Relaxed surfaces of GdHg10LiSe4S8 (Pc)

Miller indices refer to the conventional cell with roughly a = 11.9 Å, b = 12.7 Å, c = 8.4 Å, beta = 90.0°. A slab's termination, or an adsorbate's site, needn't be the most stable one. Unless it was free, the lattice is the bulk crystal's, which may come from another functional.

A (010) slab (2 Gd, 20 Hg, 2 Li, 16 S and 8 Se atoms, net moment 14 μB), relaxed in r2SCAN+rVV10 with the first 16 atoms held:
48
Lattice="8.4515 0 0 -0.0774 11.8829 0 0 0 26.1627" pbc="T T F"
Gd 8.331 11.842 11.894
Se 2.292 1.422 11.988
S 6.29 1.513 11.978
Hg 0.071 5.976 12.036
Hg 4.238 5.962 11.989
S 2.144 7.454 11.958
Se 6.372 7.511 11.965
Li 4.397 0.064 12.129
Hg 2.133 9.001 13.974
S 4.251 10.465 14.024
Hg 2.058 3.024 14.089
Hg 6.284 3.024 14.062
S -0.027 4.469 14.098
S 4.199 4.469 14.054
S 0.025 10.465 14.128
Hg 6.358 9.001 14.177
S 6.18 1.304 7.606
S 2.358 1.778 7.553
S 2.205 7.476 7.631
S 6.461 7.458 7.562
Hg 0.06 1.19 7.726
Hg 0.14 6.311 8.281
Hg 4.359 6.409 8.275
Hg 3.591 0.077 8.652
Hg 6.603 8.987 9.541
S 0.16 10.523 9.62
Hg 6.027 2.609 9.672
Hg 2.08 8.825 9.771
Hg 2.113 3.142 9.922
Se 8.262 4.341 9.913
S 4.265 4.464 9.895
Se 4.334 10.26 10.218
S 6.331 7.208 16.015
S 2.11 1.382 16.148
Gd 4.388 0.029 16.219
Se 6.688 1.544 16.212
Hg 0.215 5.917 16.198
Hg 3.989 5.918 16.232
Li 0.098 11.82 16.218
Se 2.096 7.715 16.294
Hg 7.009 8.893 17.53
Hg 2.03 3.292 17.707
Hg 6.378 3.605 17.843
Hg 2.151 10.073 18.257
S 4.502 10.307 18.263
S 0.092 4.642 18.416
Se 4.145 4.602 18.527
Se 8.237 10.698 18.653

A (010) slab (2 Gd, 20 Hg, 2 Li, 16 S and 8 Se atoms, net moment 14 μB), relaxed in r2SCAN+rVV10 with the first 16 atoms held:
48
Lattice="8.4515 0 0 -0.0774 11.8829 0 0 0 26.1722" pbc="T T F"
Li 0.172 0.064 11.818
Hg 4.297 5.976 11.912
Se 6.518 1.422 11.959
S 2.064 1.513 11.969
Hg 0.012 5.962 11.959
Se 2.146 7.511 11.983
S 6.37 7.454 11.989
Gd 4.105 11.842 12.053
Se 0.016 10.567 13.944
Hg 6.451 2.925 14.141
Hg 2.011 2.968 14.072
Se 4.254 4.425 14.069
S 0.006 4.513 14.088
Hg 6.469 8.901 14.116
S 4.256 10.315 14.218
Hg 2.02 8.94 14.269
Se 2.176 1.409 7.555
Se 6.425 7.639 7.588
S 6.422 1.368 7.708
S 2.14 7.572 7.651
Gd 8.363 11.723 7.754
Li 4.353 0.304 8.123
Hg 4.25 6.389 8.328
Hg 0.104 6.335 8.393
Hg 2.069 2.822 9.726
Hg 6.304 2.89 9.705
Hg 2.164 9.008 9.749
S 4.217 4.408 9.843
S 4.271 10.47 9.813
S -0.004 4.395 9.918
Hg 6.359 8.936 9.907
S 0.031 10.439 10.003
S 2.164 1.404 16.122
S 6.379 7.348 16.137
S 6.431 1.438 16.22
S 2.143 7.369 16.236
Hg 0.043 5.842 16.313
Hg 4.257 5.874 16.313
Hg -0.022 11.74 16.324
Hg 4.233 11.877 16.358
Hg 2.199 3.293 17.728
Hg 6.349 9.233 17.749
Hg 6.338 3.365 17.812
Hg 2.081 9.298 17.837
S 4.246 4.518 18.454
S -0.029 10.436 18.468
Se 0.075 4.528 18.58
Se 4.247 10.488 18.596

A (100) slab (2 Gd, 20 Hg, 2 Li, 16 S and 8 Se atoms, net moment 14 μB), relaxed in r2SCAN+rVV10 with the first 18 atoms held:
48
Lattice="8.4515 0 0 0 12.6825 0 0 0 27.2826" pbc="T T F"
S 0.031 4.346 12.063
S 4.256 8.336 12.063
S 4.251 0.052 12.213
S 0.025 12.63 12.213
Se 4.242 4.072 12.314
Se 0.016 8.611 12.314
Gd 8.331 2.182 13.59
Gd 4.105 10.501 13.59
Li 4.32 1.946 13.695
Hg 4.206 6.321 13.667
Hg 8.432 6.362 13.667
Li 0.094 10.736 13.695
Se 2.215 2.088 15.053
S 6.213 2.097 15.144
S 6.325 6.297 15.132
S 2.099 6.386 15.132
S 1.987 10.585 15.144
Se 6.44 10.595 15.053
Hg 0.016 6.351 8.932
Hg 4.266 10.589 8.932
Hg 0.041 2.115 8.959
Se 6.06 2.098 9.049
Se 1.832 10.613 9.047
S 2.338 6.372 9.071
S 6.147 6.399 9.081
S 2.362 2.112 9.158
S 6.588 10.593 9.158
Hg 2.342 4.303 10.579
Hg 6.192 4.335 10.625
Hg 6.467 8.447 10.65
Hg 2.154 0.039 10.711
Hg 2.045 8.416 10.67
Hg 6.384 12.67 10.706
Hg 1.616 4.165 16.547
Hg 6.842 4.019 16.607
Hg 1.995 8.426 16.63
Hg 6.406 8.354 16.58
Hg 1.939 12.647 16.655
Hg 6.229 12.647 16.692
S 4.225 4.249 17.554
S 8.347 0.292 18.2
S 8.418 8.317 18.224
Se 4.212 8.862 18.239
S 4.109 12.434 18.231
Hg 4.121 2.06 18.345
Se 8.446 4.689 18.399
Hg 4.208 6.446 18.371
Hg 8.37 10.639 18.373

A (001) slab (4 Gd, 40 Hg, 4 Li, 32 S and 16 Se atoms, net moment 28 μB), relaxed in r2SCAN+rVV10 with the first 60 atoms held:
96
Lattice="11.8832 0 0 0 12.6825 0 0 0 32.5541" pbc="T T F"
Hg 2.9 4.201 11.916
Hg 2.956 0.013 11.963
S 1.444 2.097 11.96
Hg 8.872 4.397 11.964
Se 7.442 2.111 12.08
S 1.432 6.297 12.072
S 7.335 6.386 12.083
Hg 2.856 8.413 12.13
S 7.385 10.565 12.078
Hg 8.932 12.581 12.077
Hg 8.831 8.438 12.187
Se 1.352 10.595 12.187
Gd 11.76 2.182 14.068
S 4.43 8.466 14.146
S 4.387 12.661 14.113
Hg 5.892 2.04 14.221
Se 4.342 4.198 14.168
S 10.232 4.346 14.209
Hg 5.859 6.338 14.19
Hg 11.836 6.362 14.169
Se 10.484 8.611 14.196
Hg 5.879 10.595 14.162
S 10.382 12.63 14.204
Li 11.863 10.736 14.283
Hg 2.873 8.482 16.141
Hg 8.844 8.285 16.19
S 1.417 10.585 16.185
Hg 2.928 12.669 16.189
Hg 8.904 0.101 16.302
S 7.358 2.117 16.304
S 7.307 6.297 16.309
S 1.404 6.386 16.298
Se 7.415 10.572 16.306
Se 1.325 2.088 16.412
Hg 8.804 4.244 16.413
Hg 2.828 4.27 16.355
S 4.359 0.022 18.339
Gd 11.733 10.501 18.293
S 10.354 0.052 18.43
Hg 5.851 2.087 18.388
Se 10.456 4.072 18.422
S 4.403 4.216 18.372
Hg 5.832 6.345 18.416
Hg 11.809 6.321 18.395
S 10.204 8.336 18.435
Se 4.315 8.485 18.394
Hg 5.865 10.642 18.447
Li 11.836 1.946 18.509
Hg 2.901 0.013 20.414
S 1.389 2.097 20.411
Hg 2.845 4.201 20.367
Hg 8.817 4.397 20.415
Se 7.387 2.111 20.532
S 1.377 6.297 20.523
S 7.28 6.386 20.534
S 7.33 10.565 20.53
Hg 8.877 12.581 20.528
Hg 2.801 8.413 20.581
Hg 8.776 8.438 20.638
Se 1.297 10.595 20.638
S 1.027 10.425 7.684
Hg 2.747 9.333 8.742
S 4.183 4.043 9.666
S 4.195 12.669 9.702
Se 10.279 4.102 9.822
S 10.023 8.401 9.937
Gd 11.548 10.581 9.907
S 10.216 0.115 9.953
Se 4.624 8.341 10.01
Li 11.597 2.007 10.242
Hg 11.286 6.341 10.421
Hg 5.466 1.958 10.464
Hg 5.525 10.813 10.507
Hg 5.7 5.562 10.585
S 4.516 12.456 22.435
Se 4.484 4.049 22.52
S 10.332 0.058 22.648
Gd 11.699 2.314 22.554
S 10.218 4.487 22.605
Se 10.49 8.626 22.615
Li 11.639 10.808 22.596
Hg 5.745 6.459 22.682
S 4.133 8.359 22.727
Hg 5.942 10.04 22.708
Hg 6.085 1.773 22.805
Hg 0.275 6.553 22.834
Hg 2.868 0.807 23.766
Hg 2.748 4.89 24.095
Hg 8.306 4.105 24.186
Hg 8.552 8.06 24.157
Hg 8.399 12.449 24.255
S 7.146 6.206 24.832
S 7.345 1.969 24.94
Se 1.219 2.129 24.935
Se 7.245 10.323 24.958
S 1.071 6.155 25.087

A (11-1) slab (4 Gd, 40 Hg, 4 Li, 32 S and 16 Se atoms, net moment 28 μB), relaxed in r2SCAN+rVV10 with the first 38 atoms held:
96
Lattice="14.5372 0 0 -4.8684 14.442 0 0 0 27.5951" pbc="T T F"
S 3.649 3.542 11.806
S 10.995 3.719 11.752
Se -2.293 10.917 11.765
Se 4.917 10.814 11.905
Gd 4.81 5.922 11.96
Hg 12.183 5.986 12.042
Hg -1.197 13.367 12.045
Hg 6.107 13.17 12.141
Se 0.141 5.557 12.779
S 8.561 12.777 12.752
Se 7.351 5.495 12.941
S 1.214 12.827 12.931
Hg 7.366 0.617 13.047
Hg 8.526 7.873 12.968
Hg 0.08 0.584 13.072
Hg 1.351 7.916 13.074
S 9.784 0.213 13.838
S 3.768 7.448 13.83
S 10.94 7.403 13.757
S 2.49 0.198 13.866
Hg 10.887 2.523 13.98
Li 5.02 9.492 14.036
Hg -2.309 9.591 14.051
Hg 3.768 2.376 14.158
S 7.294 9.284 14.734
Se 6.28 2.205 14.833
S 0.094 9.255 14.829
Se 13.37 2.05 14.854
Hg 8.453 11.553 14.965
Hg 0.125 4.355 15.133
Li 7.454 4.422 15.207
Hg 1.334 11.483 15.186
Se 3.846 11.009 15.695
S 2.528 3.884 15.836
S 9.728 3.948 15.761
Se -3.601 11.075 15.837
Hg 3.786 6.085 16.01
Hg 10.96 6.197 15.988
S 6.285 10.252 7.331
S 11.598 3.723 7.686
Hg -0.744 4.402 8.019
Hg 8.136 11.491 8
Se 1.655 4.823 8.353
Se 8.673 5.367 8.497
Li 0.313 13.352 8.562
S 10.22 12.332 8.691
S 2.367 12.395 8.838
Hg 6.534 6.455 8.969
Li 2.189 7.126 9.133
Hg 0.25 0.035 9.641
Hg 11.645 2.256 9.634
S -2.159 6.925 9.557
Hg 5.55 10.251 9.567
Se 6.284 14.14 9.632
Hg 3.731 14.304 9.648
Se 3.365 0.061 9.671
Hg 10.025 7.468 9.666
S 4.527 7.408 9.759
Hg 5.045 1.758 10.515
Hg -1.261 8.97 10.503
S 1.291 8.805 10.613
S 8.402 9.001 10.642
S 7.478 1.88 10.724
Hg 1.27 4.1 10.817
S -0.295 1.955 10.871
Hg 8.697 4.363 10.967
Gd 2.254 11.204 11.131
Hg 9.651 11.105 11.211
Hg -2.804 13.499 16.161
Hg 4.912 13.503 16.23
S -0.031 13.218 16.5
S -1.055 5.994 16.678
S 6.159 5.613 16.809
S 7.27 12.852 16.803
Gd 7.511 7.832 17.023
Hg 13.449 0.491 17.195
Hg 6.256 0.927 17.174
Hg 0.323 8.286 17.353
Hg 3.99 9.304 17.563
Hg 2.748 2.279 17.69
S 8.497 0.194 18.031
Gd 9.793 2.522 18.043
Hg -0.566 11.496 17.985
S 1.27 0.365 18.076
Hg 12.968 4.162 18.063
Se 2.563 7.261 18.091
Se 10.025 7.345 18.146
Hg 10.798 9.777 18.468
Hg 6.602 3.743 18.931
S 6.155 9.154 18.891
S -1.103 9.504 19.034
Hg 7.835 10.844 18.995
Se 4.818 2.007 19.173
Se 12.364 2.099 19.194
S 9.897 11.795 19.518
S 8.8 4.323 19.55

A (010) slab (4 Gd, 40 Hg, 4 Li, 32 S and 16 Se atoms, net moment 28 μB), relaxed in r2SCAN+rVV10 with the first 48 atoms held:
96
Lattice="8.4515 0 0 -0.1548 23.7659 0 0 0 28.1515" pbc="T T F"
Gd 8.331 11.842 11.894
Gd 8.254 23.725 11.894
Se 2.292 1.422 11.988
S 6.29 1.513 11.978
Hg 0.071 5.976 12.036
Hg 4.238 5.962 11.989
S 2.144 7.454 11.958
Se 6.372 7.511 11.965
Se 2.215 13.305 11.988
S 6.213 13.396 11.978
Hg 4.16 17.845 11.989
Hg -0.007 17.859 12.036
S 2.067 19.337 11.958
Se 6.294 19.394 11.965
Li 4.397 0.064 12.129
Li 4.32 11.947 12.129
Hg 2.133 9.001 13.974
S 4.251 10.465 14.024
Hg 2.055 20.884 13.974
S 4.173 22.348 14.024
Hg 2.058 3.024 14.089
Hg 6.284 3.024 14.062
S -0.027 4.469 14.098
S 4.199 4.469 14.054
S 0.025 10.465 14.128
Hg 1.98 14.907 14.089
Hg 6.206 14.907 14.062
S -0.104 16.352 14.098
S 4.121 16.352 14.054
S -0.053 22.348 14.128
Hg 6.358 9.001 14.177
Hg 6.281 20.884 14.177
Li 0.172 0.064 16.022
Li 0.094 11.947 16.022
Hg 4.297 5.976 16.116
Hg 4.219 17.859 16.116
Se 6.518 1.422 16.163
S 2.064 1.513 16.173
Hg 0.012 5.962 16.163
Se 2.146 7.511 16.187
S 6.37 7.454 16.193
Se 6.44 13.305 16.163
S 1.987 13.396 16.173
Hg -0.065 17.845 16.163
S 6.293 19.337 16.193
Se 2.069 19.394 16.187
Gd 4.105 11.842 16.257
Gd 4.028 23.725 16.257
S 1.953 2.001 7.408
S 6.578 1.326 7.596
Hg 4.258 1.495 7.565
S 6.168 7.877 7.699
S 2.301 6.95 7.985
Hg -0.012 7.286 7.995
Hg 0.898 0.196 8.46
Hg 5.131 6.064 8.759
Hg 2.791 8.824 9.386
Se 4.138 22.739 9.459
Hg 6.771 2.58 9.717
Se 8.346 4.636 9.735
Se -0.063 16.587 9.682
S 0.032 22.085 9.734
Hg 6.341 9.923 9.787
S 4.166 16.567 9.776
S 0.257 10.275 9.868
Se 4.057 10.901 9.854
Hg 2.108 3.454 9.986
S 4.491 4.174 10.047
Hg 5.968 21.225 10.247
Hg 2.083 15.352 10.405
Hg 6.232 15.36 10.429
Hg 2.575 21.095 10.437
Hg 2.083 3.477 17.723
Hg 6.386 3.469 17.746
Hg 6.878 9.212 17.714
Hg 1.82 9.342 17.904
S 0.188 16.057 18.105
Hg 6.257 15.337 18.165
S 4.405 22.158 18.284
Se 8.205 22.784 18.298
S 0.017 4.684 18.375
S 4.335 10.202 18.417
Hg 2.468 14.463 18.435
Se 4.042 16.519 18.417
Hg 2.038 21.806 18.365
Se 4.24 4.704 18.47
Se -0.01 10.856 18.693
Hg 6.94 20.707 18.766
Hg 0.828 17.947 19.392
Hg 5.046 12.079 19.692
S 6.449 18.833 20.167
Hg 4.136 19.169 20.157
S 1.865 19.76 20.452
S 2.275 13.209 20.556
Hg -0.045 13.378 20.586
S 6.102 13.884 20.744
